Relaxed crystal structures

In4Bi3As (P-43m), relaxed in r2SCAN+rVV10:
{"group": "P-43m", "cell": {"a": 6.555}, "sites": [["In", "4e", 0.2375, 0.2375, 0.2375], ["Bi", "3c", 0, 0.5, 0.5], ["As", "1a", 0, 0, 0]]}
